Relaxed structures from a DFT study of amorphous Mo3Si; melt-quenched

They can include metastable forms, forms that only their symmetry keeps from distorting, and reference structures, such as a clean host or a free molecule. Many lattices were held, and may come from another functional. Learned potentials proposed many of the starting structures, and made any amorphous part.

A cell of the glass (105 Mo and 35 Si atoms), relaxed in PBEsol with its volume free:
140
Lattice="12.7661 0 0 0 12.7661 0 0 0 12.7661" pbc="T T T"
Mo 0.561 5.754 0.007
Mo 4.929 5.102 0.115
Mo 9.385 9.828 0.175
Mo 4.343 10.217 0.175
Si 6.633 6.743 0.345
Mo 11.953 8.079 0.408
Mo 5.833 0.668 0.457
Si 4.176 2.733 0.526
Mo 10.819 3.945 0.481
Mo 9.15 6.81 0.502
Mo 1.332 9.994 0.49
Si 2.63 12.16 0.501
Mo 1.959 1.724 0.897
Mo 2.538 7.706 1.133
Si 11.674 10.548 1.102
Mo 6.547 3.096 1.368
Mo 2.542 4.638 1.399
Mo 9.078 2.188 1.556
Si 0.118 4.058 1.819
Mo 5.19 8.264 1.775
Si 7.816 8.376 1.78
Mo 7.211 10.774 1.823
Mo 9.962 12.21 1.801
Mo 12.062 1.655 1.971
Si 8.925 4.708 2.039
Mo 11.362 6.197 2.119
Si 4.916 11.824 2.201
Mo 2.964 10.199 2.356
Mo 0.335 8.905 2.61
Mo 7.485 0.637 2.734
Mo 4.245 1.399 2.747
Mo 6.789 5.966 2.713
Si 3.877 6.294 2.721
Mo 10.135 9.216 2.746
Mo 1.574 12.675 2.799
Mo 4.631 3.852 2.928
Mo 1.068 6.147 3.134
Mo 1.726 2.996 3.318
Mo 11.962 11.904 3.345
Mo 10.878 3.794 3.454
Mo 9.307 6.795 3.462
Mo 7.582 3.284 3.701
Si 5.035 9.675 3.765
Mo 9.974 1.311 3.96
Mo 2.862 8.221 4.179
Mo 7.369 8.804 4.166
Si 11.805 7.694 4.281
Si 1.327 10.454 4.257
Mo 9.129 11.319 4.298
Mo 6.369 11.79 4.266
Mo 12.718 1.542 4.591
Mo 3.697 11.632 4.641
Si 2.685 1.177 4.697
Mo 5.336 7.173 4.661
Si 5.819 4.672 4.89
Si 0.44 4.428 5.026
Mo 3.105 5.193 4.967
Mo 5.322 1.775 5.084
Mo 11.635 10.104 5.131
Si 9.287 3.445 5.399
Mo 7.753 1.161 5.538
Mo 10.992 5.729 5.505
Si 9.674 8.273 5.494
Mo 8.03 6.006 5.563
Mo 1.037 6.802 5.824
Mo 1.065 12.319 5.886
Mo 10.768 12.68 5.976
Si 7.373 10.529 6.084
Mo 5.011 9.301 6.25
Mo 11.588 2.985 6.324
Mo 1.768 2.795 6.397
Mo 1.747 9.453 6.549
Si 3.404 7.439 6.619
Mo 5.68 12.356 6.736
Si 4.387 3.448 6.775
Mo 7.099 3.669 6.791
Mo 7.382 8.093 6.853
Mo 5.317 5.953 7.023
Mo 3.368 0.975 7.09
Mo 11.978 8.179 7.084
Si 3.593 11.075 7.097
Mo 9.501 10.12 7.216
Mo 9.378 1.848 7.517
Mo 9.574 4.629 7.524
Mo 2.549 5.104 7.55
Mo 12.211 10.971 7.502
Mo 12.546 1.013 7.828
Mo 8.056 12.382 7.815
Mo 12.353 5.424 7.933
Mo 9.822 7.246 7.976
Mo 6.178 1.706 8.214
Si 7.542 5.889 8.281
Mo 1.617 7.34 8.417
Mo 6.399 10.345 8.447
Mo 1.766 11.804 8.467
Mo 0.918 3.105 8.84
Si 11.099 3.237 8.8
Si 5.604 4.235 8.849
Mo 10.36 12.263 8.779
Mo 3.409 9.28 9.011
Mo 3.51 2.641 9.115
Mo 5.553 7.796 9.071
Si 0.729 9.515 9.133
Mo 4.156 12.426 9.248
Si 8.023 8.543 9.315
Mo 10.823 9.636 9.341
Mo 7.885 3.466 9.585
Mo 4 5.793 9.847
Mo 9.759 5.466 9.94
Si 1.461 5.442 10.005
Mo 12.21 7.197 9.973
Si 12.597 11.905 10.005
Mo 8.952 1.006 10.123
Mo 6.384 0.338 10.312
Mo 8.289 10.887 10.288
Mo 11.626 1.42 10.4
Mo 1.531 1.068 10.611
Mo 5.058 10.404 10.556
Mo 12.164 4.321 10.725
Mo 6.95 6.218 10.712
Mo 2.155 11.045 10.93
Mo 9.736 8.056 11.013
Mo 5.416 3.186 11.106
Si 9.838 3.217 11.111
Mo 1.849 8.18 11.172
Mo 12.294 9.772 11.408
Mo 2.503 3.555 11.484
Mo 10.508 11.692 11.538
Mo 3.84 0.807 11.582
Mo 4.585 7.849 11.658
Si 7.536 2.137 11.914
Si 2.864 6.036 12.024
Si 11.046 6.109 11.984
Mo 7.094 8.812 11.956
Si 6.616 11.216 12.201
Si 0.128 2.571 12.33
Mo 7.93 4.521 12.427
Si 10.653 1.219 12.686
Mo 0.057 12.547 12.663
Mo 8.394 12.722 12.662

A cell of the glass (105 Mo and 35 Si atoms), relaxed in PBEsol with its volume free:
140
Lattice="12.7723 0 0 0 12.7723 0 0 0 12.7723" pbc="T T T"
Mo 7.758 8.041 0.016
Mo 11.827 10.105 0.105
Mo 2.574 0.569 0.278
Mo 11.951 4.396 0.307
Mo 3.778 5.203 0.466
Mo 9.655 6.29 0.527
Mo 3.278 8.166 0.456
Mo 12.372 12.631 0.633
Mo 5.182 0.293 1.026
Mo 1.404 10.434 1.031
Mo 9.798 11.949 1.034
Si 11.28 2.196 1.08
Mo 6.848 2.52 1.154
Mo 0.531 7.542 1.183
Si 1.241 5.063 1.392
Mo 7.564 5.456 1.447
Si 3.927 2.591 1.464
Si 8.174 10.17 1.478
Mo 0.979 2.263 1.612
Mo 5.448 7.047 1.737
Si 9.084 1.482 1.789
Mo 5.351 10.074 1.825
Mo 10.567 8.65 2.118
Si 3.313 11.652 2.065
Si 11.485 5.965 2.185
Mo 7.302 12.507 2.379
Mo 9.944 3.856 2.614
Si 11.593 11.111 2.572
Mo 5.179 4.539 2.666
Mo 2.752 6.507 2.728
Mo 7.712 8.097 2.668
Si 2.939 9.043 2.701
Mo 1.025 12.311 2.952
Mo 11.261 0.967 3.243
Mo 2.536 3.872 3.218
Mo 0.419 9.286 3.158
Mo 3.214 1.151 3.343
Mo 5.964 1.656 3.372
Si 7.514 3.865 3.4
Mo 12.512 4.061 3.501
Mo 9.402 6.462 3.533
Mo 9.404 10.785 3.709
Si 6.943 10.456 3.797
Si 0.819 1.833 4.014
Mo 5.071 8.529 3.991
Mo 4.838 11.781 3.988
Mo 12.566 7.031 4.06
Mo 8.712 1.732 4.205
Mo 6.717 6.122 4.332
Si 4.428 3.067 4.717
Mo 2.541 10.42 4.802
Mo 4.107 5.508 5.021
Mo 2.478 7.666 4.981
Si 10.848 3.039 5.071
Si 1.324 5.29 5.145
Mo 10.836 8.535 5.12
Mo 12.21 11.309 5.052
Mo 7.761 8.602 5.19
Mo 7.345 12.6 5.373
Si 10.027 12.661 5.361
Mo 2.112 0.161 5.466
Mo 8.726 4.271 5.546
Mo 11.095 5.56 5.709
Si 0.602 9.155 5.733
Mo 4.928 0.813 5.81
Mo 6.718 2.738 5.762
Mo 2.218 2.9 5.821
Mo 12.265 1.142 6.009
Mo 5.729 10.248 6.046
Si 8.803 6.664 6.051
Mo 4.998 7.581 6.333
Mo 9.34 10.346 6.339
Si 3.635 11.399 6.804
Mo 9.323 1.793 6.896
Mo 0.024 3.837 7.039
Mo 6.483 5.575 7.002
Mo 0.285 6.968 6.953
Mo 2.776 5.66 7.243
Mo 4.695 3.625 7.259
Mo 1.063 11.432 7.315
Mo 2.801 8.945 7.373
Mo 11.857 9.681 7.582
Si 8.366 12.28 7.641
Mo 11.09 12.23 7.738
Mo 10.284 7.898 7.757
Mo 7.523 8.42 7.779
Mo 3.578 0.911 7.921
Si 7.81 3.523 7.911
Mo 0.932 1.16 8.045
Mo 5.807 11.834 8.099
Mo 6.624 1.398 8.22
Si 2.28 3.248 8.335
Si 11.296 5.496 8.272
Si 5.172 9.291 8.325
Mo 8.875 5.712 8.363
Si 11.384 2.009 8.465
Mo 4.602 6.764 8.869
Si 0.823 5.27 9.001
Mo 9.244 10.325 9.064
Mo 2.02 7.334 9.222
Si 1.214 9.759 9.29
Mo 3.066 11.562 9.374
Mo 9.397 0.777 9.515
Si 4.67 2.476 9.483
Mo 9.754 3.608 9.633
Si 7.028 6.748 9.555
Mo 12.231 7.539 9.587
Mo 6.202 4.408 9.672
Mo 12.403 0.122 10.019
Mo 0.179 3.214 10.138
Mo 3.302 4.597 10.112
Mo 6.941 9.14 10.239
Mo 11.583 10.032 10.178
Mo 7.554 12.02 10.173
Mo 9.379 7.756 10.319
Mo 2.401 1.462 10.374
Mo 3.747 8.943 10.369
Si 5.27 10.876 10.37
Mo 7.467 2.406 10.803
Mo 5.072 0.426 10.916
Mo 11.01 5.379 10.887
Mo 8.242 5.431 11.287
Si 3.129 6.718 11.309
Mo 1.259 11.541 11.307
Si 10.39 12.051 11.333
Mo 10.743 1.916 11.38
Mo 0.849 5.859 11.524
Mo 5.551 6.652 11.595
Mo 1.227 8.718 11.614
Mo 4.661 2.605 11.915
Mo 9.207 9.947 11.881
Si 0.47 1.576 11.951
Mo 11.395 7.755 12.137
Si 5.424 8.98 12.344
Mo 3.65 10.962 12.307
Mo 8.13 0.592 12.363
Mo 2.058 3.448 12.361
Si 6.245 4.375 12.366
Mo 6.622 11.155 12.514
Mo 9.143 3.468 12.707

A cell of the glass (105 Mo and 35 Si atoms), relaxed in PBEsol with its volume free:
140
Lattice="12.7628 0 0 0 12.7628 0 0 0 12.7628" pbc="T T T"
Mo 4.008 7.366 0.097
Mo 2.886 2.185 0.374
Si 0.543 3.207 0.438
Mo 9.468 8.622 0.354
Si 5.696 2.141 0.501
Si 3.209 9.645 0.79
Si 9.644 11.518 0.901
Mo 12.168 12.207 0.896
Mo 9.002 3.662 0.982
Mo 2.555 12.298 1.02
Si 6.535 4.469 1.177
Mo 0.365 5.681 1.227
Si 5.229 10.994 1.254
Mo 7.363 12.595 1.516
Si 2.868 5.395 1.597
Mo 0.881 10.053 1.587
Mo 9.918 1.197 1.677
Si 7.488 7.452 1.726
Mo 7.752 9.955 1.928
Mo 10.276 6.144 1.996
Mo 0.228 1.396 2.146
Mo 11.353 3.439 2.211
Mo 12.142 7.933 2.162
Mo 4.97 0.533 2.331
Mo 7.41 2.36 2.44
Mo 4.326 3.445 2.378
Mo 5.132 6.181 2.413
Mo 2.502 7.849 2.43
Mo 10.986 10.129 2.384
Mo 5.107 8.754 2.548
Si 2.722 1.323 2.949
Mo 1.523 3.567 2.889
Mo 7.979 5.348 2.955
Si 1.146 12.046 3.145
Mo 3.303 10.602 3.177
Mo 9.358 8.238 3.444
Mo 9.099 11.619 3.418
Mo 6.147 10.994 3.736
Mo 12.452 5.292 3.817
Mo 11.557 12.621 3.963
Mo 2.745 5.606 4.101
Mo 0.412 9.842 4.137
Si 5.681 2.218 4.168
Si 0.804 7.385 4.201
Mo 6.795 7.847 4.294
Mo 9.709 1.638 4.383
Mo 9.927 4.669 4.492
Mo 7.335 0.34 4.564
Mo 5.559 4.822 4.567
Mo 11.933 2.761 4.707
Si 10.653 10.067 4.816
Mo 4.38 12.712 4.807
Mo 3.512 2.715 5.022
Si 4.511 7.18 4.976
Mo 1.187 1.103 5.111
Mo 7.836 3.123 5.102
Mo 11.124 7.385 5.198
Mo 2.587 8.614 5.322
Si 2.228 11.379 5.349
Si 1.356 3.867 5.444
Si 7.786 5.686 5.389
Mo 7.907 10.116 5.381
Mo 4.739 9.995 5.818
Si 8.755 7.84 6.022
Mo 9.547 12.011 6.072
Mo 12.424 11.349 6.237
Si 11.596 5.08 6.351
Mo 1.145 6.176 6.408
Si 11.411 0.957 6.485
Si 0.142 8.628 6.492
Mo 5.846 1.497 6.594
Mo 3.916 4.851 6.573
Mo 6.442 11.764 6.849
Mo 10.051 3.139 6.972
Mo 6.074 6.632 6.966
Si 2.286 2.22 7.131
Mo 10.437 9.607 7.232
Mo 3.468 12.656 7.209
Mo 8.395 1.116 7.27
Mo 6.718 4.112 7.256
Mo 9.336 5.776 7.32
Mo 2.2 10.014 7.43
Mo 0.015 2.992 7.488
Mo 3.817 7.468 7.666
Mo 6.825 8.889 7.703
Mo 0.767 0.135 7.848
Mo 4.415 2.688 8.205
Mo 11.452 7.291 8.244
Mo 4.501 10.294 8.438
Mo 2.433 4.764 8.499
Si 0.091 5.229 8.487
Mo 1.334 7.562 8.635
Si 9.071 8.014 8.638
Mo 12.608 10.091 8.583
Mo 8.427 10.744 8.572
Mo 10.548 12.23 8.604
Si 8.559 4.045 8.938
Mo 6.843 2.242 9.202
Mo 5.167 5.074 9.404
Mo 7.438 6.214 9.444
Mo 4.934 12.719 9.359
Mo 12.031 1.464 9.578
Mo 2.282 1.613 9.567
Mo 11.024 4.14 9.577
Mo 2.235 11.678 9.594
Mo 9.529 1.878 9.763
Mo 5.18 8.169 9.938
Mo 7.674 12.746 9.893
Si 2.676 9.113 9.969
Mo 10.328 9.744 10.164
Si 6.321 10.528 10.181
Mo 3.233 6.564 10.429
Si 12.363 11.773 10.413
Si 12.488 8.476 10.497
Si 3.169 3.75 10.613
Mo 10.165 6.69 10.557
Mo 0.61 3.427 10.681
Mo 0.24 6.115 10.726
Mo 7.847 8.481 10.69
Mo 4.993 2.177 10.893
Si 9.261 3.956 11.286
Mo 4.163 10.516 11.446
Si 3.308 0.239 11.453
Mo 6.853 4.06 11.483
Mo 10.234 12.603 11.474
Si 6.066 6.485 11.607
Mo 8.248 10.966 11.768
Mo 0.726 0.799 11.874
Mo 1.446 10.757 11.865
Mo 5.814 12.476 12.077
Mo 8.085 1.581 12.175
Mo 11.088 2.197 12.195
Si 2.024 5.24 12.179
Mo 8.491 6.199 12.422
Mo 11.633 9.922 12.424
Mo 4.493 4.678 12.512
Mo 11.241 4.775 12.452
Mo 1.337 8.046 12.533
Si 11.557 7.267 12.582
Mo 6.251 8.861 12.695
